Relaxed crystal structures

AgCuAl2O4 (P-6m2), relaxed in HSE06:
{"group": "P-6m2", "cell": {"a": 2.872, "c": 11.751}, "sites": [["Ag", "1a", 0, 0, 0], ["Cu", "1d", "1/3", "2/3", 0.5], ["Al", "2i", "2/3", "1/3", 0.2602], ["O", "2g", 0, 0, 0.1788], ["O", "2h", "1/3", "2/3", 0.3417]]}

AgAlSiO4 (R3c), relaxed in HSE06:
{"group": "R3c", "cell": {"a": 12.955, "c": 15.806}, "sites": [["Ag", "18b", 0.8409, 0.679, 0.93], ["Al", "18b", 0.0003, 0.754, 0.2612], ["Si", "18b", 0.7504, 0.7495, 0.2614], ["O", "18b", 0.8886, 0.7889, 0.2626], ["O", "18b", 0.8071, 0.6019, 0.0659], ["O", "18b", 0.0073, 0.3066, 0.8622], ["O", "18b", 0.2985, 0.3043, 0.8557]]}

AgSiBO4 (R3c), relaxed in HSE06:
{"group": "R3c", "cell": {"a": 11.453, "c": 13.986}, "sites": [["Ag", "18b", 0.904, 0.8113, 0.945], ["B", "18b", -0.0016, 0.7509, 0.245], ["Si", "18b", 0.7539, 0.7553, 0.2445], ["O", "18b", 0.9126, 0.8094, 0.2384], ["O", "18b", 0.8003, 0.6189, 0.0428], ["O", "18b", 0.0021, 0.2866, 0.8467], ["O", "18b", 0.2834, 0.2922, 0.856]]}

Ag3Al2Si3BO12 (Cc), relaxed in HSE06:
{"group": "Cc", "cell": {"a": 12.586, "b": 12.791, "c": 8.826, "beta": 89.47}, "sites": [["Ag", "4a", 0.0105, 0.0173, 0.787], ["Ag", "4a", 0.5171, 0.9901, 0.7831], ["Ag", "4a", 0.2753, 0.7467, 0.2571], ["Al", "4a", 0.8925, 0.633, 0.028], ["B", "4a", 0.266, 0.4998, 0.2711], ["Al", "4a", 0.6394, 0.6323, 0.5152], ["Si", "4a", 0.2663, -0.0016, 0.2721], ["Si", "4a", 0.8771, 0.8847, 0.0253], ["Si", "4a", 0.6544, 0.8835, 0.5182], ["O", "4a", 0.3224, 0.0916, 0.1828], ["O", "4a", 0.8144, 0.9205, 0.1765], ["O", "4a", 0.6741, 0.7616, 0.4847], ["O", "4a", 0.1681, 0.955, 0.8704], ["O", "4a", 0.6809, 0.0428, 0.8707], ["O", "4a", 0.3582, 0.7378, 0.4867], ["O", "4a", 0.7161, 0.4058, 0.1692], ["O", "4a", 0.8485, 0.9523, 0.872], ["O", "4a", 0.0277, 0.3973, 0.5563], ["O", "4a", 0.8579, 0.557, 0.8725], ["O", "4a", 0.7201, 0.0835, 0.1719], ["O", "4a", 0.0046, 0.1043, 0.5562]]}

Ag4BeAl2Si3O12 (P-42c), relaxed in HSE06:
{"group": "P-42c", "cell": {"a": 9.026, "c": 9.141}, "sites": [["Ag", "8n", 0.2358, 0.7544, 0.9946], ["Be", "2e", 0, 0, 0], ["Al", "4i", 0.2472, 0.5, 0.25], ["Si", "2f", 0.5, 0.5, 0], ["Si", "4j", 0, 0.7635, 0.25], ["O", "8n", 0.1409, 0.6552, 0.2081], ["O", "8n", 0.4539, 0.6416, 0.9004], ["O", "8n", 0.142, 0.9591, 0.8943]]}

Ag2HfSi3O9 (P63/m), relaxed in HSE06:
{"group": "P6_3/m", "cell": {"a": 6.66, "c": 10.211}, "sites": [["Ag", "4f", "1/3", "2/3", 1.0828], ["Hf", "2b", 0, 0, 0], ["Si", "6h", 0.3843, 0.2809, 0.25], ["O", "6h", 0.4661, 0.0872, 0.25], ["O", "12i", 0.2464, 0.2647, 0.1171]]}

Ag3BeAlSi4O12 (Cc), relaxed in HSE06:
{"group": "Cc", "cell": {"a": 12.64, "b": 12.649, "c": 9.07, "beta": 89.82}, "sites": [["Ag", "4a", -0.0199, 0.0515, 0.8321], ["Ag", "4a", 0.5105, 1.0058, 0.78], ["Ag", "4a", 0.2713, 0.7306, 0.2747], ["Al", "4a", 0.8751, 0.6284, 0.0378], ["Be", "4a", 0.2528, 0.4917, 0.2889], ["Si", "4a", 0.6253, 0.6261, 0.5398], ["Si", "4a", 0.2486, 0.0023, 0.2877], ["Si", "4a", 0.8702, 0.8818, 0.0412], ["Si", "4a", 0.6334, 0.8784, 0.5366], ["O", "4a", 0.2952, 0.09, 0.1822], ["O", "4a", 0.819, 0.9072, 0.1963], ["O", "4a", 0.6516, 0.7484, 0.5127], ["O", "4a", 0.1603, 0.9488, 0.9018], ["O", "4a", 0.6576, 0.0613, 0.8853], ["O", "4a", 0.3549, 0.741, 0.4918], ["O", "4a", 0.6856, 0.4109, 0.1915], ["O", "4a", 0.8395, 0.9538, 0.9028], ["O", "4a", 0.0077, 0.3946, 0.5784], ["O", "4a", 0.841, 0.5559, 0.8787], ["O", "4a", 0.7026, 0.0864, 0.1771], ["O", "4a", 0.0016, 0.1035, 0.5678]]}

Ag3Al2Si3BO12 (P21), relaxed in HSE06:
{"group": "P2_1", "cell": {"a": 8.492, "b": 8.2, "c": 8.611, "beta": 119.82}, "sites": [["Ag", "2a", 0.0224, 0.2453, 0.0301], ["Ag", "2a", 0.6636, 0.25, 0.3019], ["Ag", "2a", 0.3311, 0.2382, 0.6675], ["B", "2a", 0.3542, 0.0521, 0.3397], ["Al", "2a", 0.9767, 0.0571, 0.6646], ["Al", "2a", 0.6897, 0.0482, 0.022], ["Si", "2a", 0.3538, 0.4108, 0.3413], ["Si", "2a", 0.9485, 0.4435, 0.6391], ["Si", "2a", 0.6835, 0.447, -0.0094], ["O", "2a", 0.4581, 0.0037, 0.527], ["O", "2a", 0.3962, 0.9493, 0.2244], ["O", "2a", 0.1585, 0.0449, 0.279], ["O", "2a", 0.0995, 0.0175, 0.5551], ["O", "2a", 0.7944, 0.9209, 0.5927], ["O", "2a", 0.1282, 0.0483, 0.897], ["O", "2a", 0.464, 0.0142, 0.9584], ["O", "2a", 0.8344, 0.9536, 0.2249], ["O", "2a", 0.7386, -0.0117, 0.8578], ["O", "2a", 0.4016, 0.2219, 0.3215], ["O", "2a", 0.8875, 0.2535, 0.6123], ["O", "2a", 0.7321, 0.2583, 0.0593]]}

Ag3Al2Si3BO12 (C2), relaxed in HSE06:
{"group": "C2", "cell": {"a": 15.509, "b": 7.445, "c": 4.891, "beta": 107.84}, "sites": [["Ag", "2a", 0, 0.5, 0], ["Ag", "4c", 0.3308, 0.4579, 0.3084], ["B", "2a", 0, -0.0276, 0], ["Al", "4c", 0.334, -0.0274, 0.3414], ["Si", "4c", 0.1556, 0.2084, 0.1589], ["Si", "2b", 0, 0.7501, 0.5], ["O", "4c", 0.0746, 0.0826, 0.9641], ["O", "4c", 0.0344, 0.8632, 0.2665], ["O", "4c", 0.4157, 0.1271, 0.3146], ["O", "4c", 0.2369, 0.0856, 0.363], ["O", "4c", 0.3824, 0.8456, 0.6492], ["O", "4c", 0.3021, 0.8266, 0.0481]]}

Ag6Al5Si6BO24 (P1), relaxed in HSE06:
{"group": "P1", "cell": {"a": 9.023, "b": 8.986, "c": 9.045, "alpha": 90.57, "beta": 90.27, "gamma": 89.57}, "sites": [["Ag", "1a", 0.765, 0.765, 0.235], ["Ag", "1a", 0.7572, 0.2492, 0.7573], ["Ag", "1a", 0.2214, 0.7893, 0.7739], ["Ag", "1a", 0.2866, 0.2792, 0.718], ["Ag", "1a", 0.7562, 0.2581, 0.2532], ["Ag", "1a", 0.2861, 0.7412, 0.2782], ["B", "1a", 0.2576, 0.0101, 0.5007], ["Al", "1a", 0.7573, 0.0023, 0.5043], ["Al", "1a", 0.5005, 0.2548, -0.0004], ["Al", "1a", 0.5043, 0.7638, 0.0054], ["Al", "1a", 0.0205, 0.4926, 0.2545], ["Al", "1a", 0.0046, 0.5186, 0.7467], ["Si", "1a", 0.0206, 0.2436, 0.506], ["Si", "1a", 0.0217, 0.7681, 0.4948], ["Si", "1a", 0.491, 0.0211, 0.2645], ["Si", "1a", 0.4981, -0.0018, 0.7389], ["Si", "1a", 0.2567, 0.5078, 0.0023], ["Si", "1a", 0.7587, 0.5077, 0.0016], ["O", "1a", 0.165, 0.1407, 0.4788], ["O", "1a", 0.876, 0.8612, 0.4405], ["O", "1a", 0.8747, 0.1495, 0.5547], ["O", "1a", 0.1648, 0.8755, 0.5286], ["O", "1a", 0.4565, 0.1562, 0.1553], ["O", "1a", 0.452, 0.8661, 0.8505], ["O", "1a", 0.5327, 0.8721, 0.1665], ["O", "1a", 0.5367, 0.1457, 0.8399], ["O", "1a", 0.1685, 0.4532, 0.1435], ["O", "1a", 0.8502, 0.4698, 0.8513], ["O", "1a", 0.1499, 0.5595, 0.8673], ["O", "1a", 0.8646, 0.5361, 0.1455], ["O", "1a", 0.6614, 0.6562, 0.9815], ["O", "1a", 0.3623, 0.3754, 0.9391], ["O", "1a", 0.661, 0.3596, 0.0371], ["O", "1a", 0.3549, 0.6515, 0.0497], ["O", "1a", 0.6434, 0.9548, 0.6475], ["O", "1a", 0.3524, 0.9776, 0.371], ["O", "1a", 0.3531, 0.0375, 0.6351], ["O", "1a", 0.6407, 0.0608, 0.3596], ["O", "1a", 0.9855, 0.6792, 0.6435], ["O", "1a", 0.9749, 0.3367, 0.3593], ["O", "1a", 0.0629, 0.6508, 0.3626], ["O", "1a", 0.0549, 0.3624, 0.6391]]}

AgAlSiO4 (P63), relaxed in HSE06:
{"group": "P6_3", "cell": {"a": 12.931, "c": 5.334}, "sites": [["Ag", "6c", 0.1744, 0.3498, 0.29], ["Al", "6c", 0.0797, 0.4178, 0.7793], ["Si", "6c", 0.3332, 0.4145, 0.7789], ["O", "6c", 0.203, 0.3997, 0.7191], ["O", "6c", 0.1137, 0.5635, 0.7599], ["O", "6c", 0.0225, 0.3538, 0.075], ["O", "6c", 0.3277, 0.3578, 0.0565]]}

Ag6Al5Si6BO24 (P1), relaxed in HSE06:
{"group": "P1", "cell": {"a": 8.65, "b": 8.295, "c": 8.688, "alpha": 89.73, "beta": 120.12, "gamma": 93.26}, "sites": [["Ag", "1a", 0.0224, 0.2453, 0.0301], ["Ag", "1a", 0.6829, 0.264, 0.3751], ["Ag", "1a", 0.3437, 0.2646, 0.6856], ["Ag", "1a", 0.9944, 0.7575, 1.0231], ["Ag", "1a", 0.3474, 0.7815, 0.7223], ["Ag", "1a", 0.6928, 0.7595, 0.3717], ["B", "1a", 0.378, 0.0848, 0.3812], ["Al", "1a", 0.6586, 0.5827, 0.7063], ["Al", "1a", 1.0093, 0.082, 0.6944], ["Al", "1a", 0.6902, 0.0753, 0.0483], ["Al", "1a", 0.0274, 0.5797, 0.3646], ["Al", "1a", 0.3262, 0.5755, 1.0313], ["Si", "1a", 0.3508, 0.4328, 0.3683], ["Si", "1a", 0.9879, 0.4762, 0.6826], ["Si", "1a", 0.6721, 0.4636, 1.0428], ["Si", "1a", 0.6685, 0.9612, 0.6997], ["Si", "1a", 0.0649, 0.9688, 0.3774], ["Si", "1a", 0.3397, 0.9632, 0.0544], ["O", "1a", 0.4681, -0.0058, 0.5439], ["O", "1a", 0.4355, 1.0417, 0.254], ["O", "1a", 0.1828, 0.0599, 0.3003], ["O", "1a", 0.1124, 0.0501, 0.5686], ["O", "1a", 0.8082, 0.9654, 0.6253], ["O", "1a", 0.1602, 0.0512, 0.918], ["O", "1a", 0.4813, -0.0248, 0.9825], ["O", "1a", 0.8548, 0.9805, 0.2334], ["O", "1a", 0.7381, 1.0822, 0.8732], ["O", "1a", 0.4342, 0.2574, 0.4306], ["O", "1a", 0.9511, 0.2816, 0.6694], ["O", "1a", 0.684, 0.2771, 0.1058], ["O", "1a", 0.5195, 0.5628, 0.476], ["O", "1a", 0.5862, 0.4617, 0.8274], ["O", "1a", 0.8791, 0.5527, 0.7674], ["O", "1a", 0.9156, 0.5406, 0.4825], ["O", "1a", 0.2007, 0.4529, 0.4244], ["O", "1a", 0.8713, 0.5534, 0.1376], ["O", "1a", 0.5515, 0.5603, 0.1019], ["O", "1a", 0.2004, 0.5255, 0.8045], ["O", "1a", 0.2613, 0.4504, 0.1545], ["O", "1a", 0.6576, 0.7816, 0.7722], ["O", "1a", 0.1121, 0.7805, 0.4123], ["O", "1a", 0.2836, 0.7736, 1.0607]]}

Ag6Al5Si6BO24 (P2), relaxed in HSE06:
{"group": "P2", "cell": {"a": 9.055, "b": 8.984, "c": 9.006, "beta": 90.98}, "sites": [["Ag", "2e", 0.2461, 0.7565, 0.7518], ["Ag", "2e", 0.72, 0.2851, 0.2681], ["Ag", "2e", 0.2446, 0.76, 0.2474], ["B", "1c", 0.5, 0.257, 0], ["Al", "1c", 0.5, 0.7586, 0], ["Al", "2e", -0.0037, 0.5012, 0.2448], ["Al", "2e", 0.254, 0.0185, 0.4857], ["Si", "2e", 0.5027, 0.0234, 0.2378], ["Si", "2e", 0.2618, 0.4929, 0.0123], ["Si", "1b", 0, 0.2585, 0.5], ["Si", "1b", 0, 0.7617, 0.5], ["O", "2e", 0.4774, 0.1656, 0.1323], ["O", "2e", 0.4454, 0.8749, 0.8539], ["O", "2e", 0.1518, 0.4611, 0.1457], ["O", "2e", 0.1643, 0.5388, 0.8633], ["O", "2e", 0.1376, 0.1621, 0.447], ["O", "2e", 0.8515, 0.8591, 0.4671], ["O", "2e", 0.9691, 0.6634, 0.6482], ["O", "2e", 0.9407, 0.3629, 0.3639], ["O", "2e", 0.6431, 0.6427, 0.9449], ["O", "2e", 0.3681, 0.3542, 0.9698], ["O", "2e", 0.6449, 0.9754, 0.6731], ["O", "2e", 0.3673, 0.059, 0.6402]]}
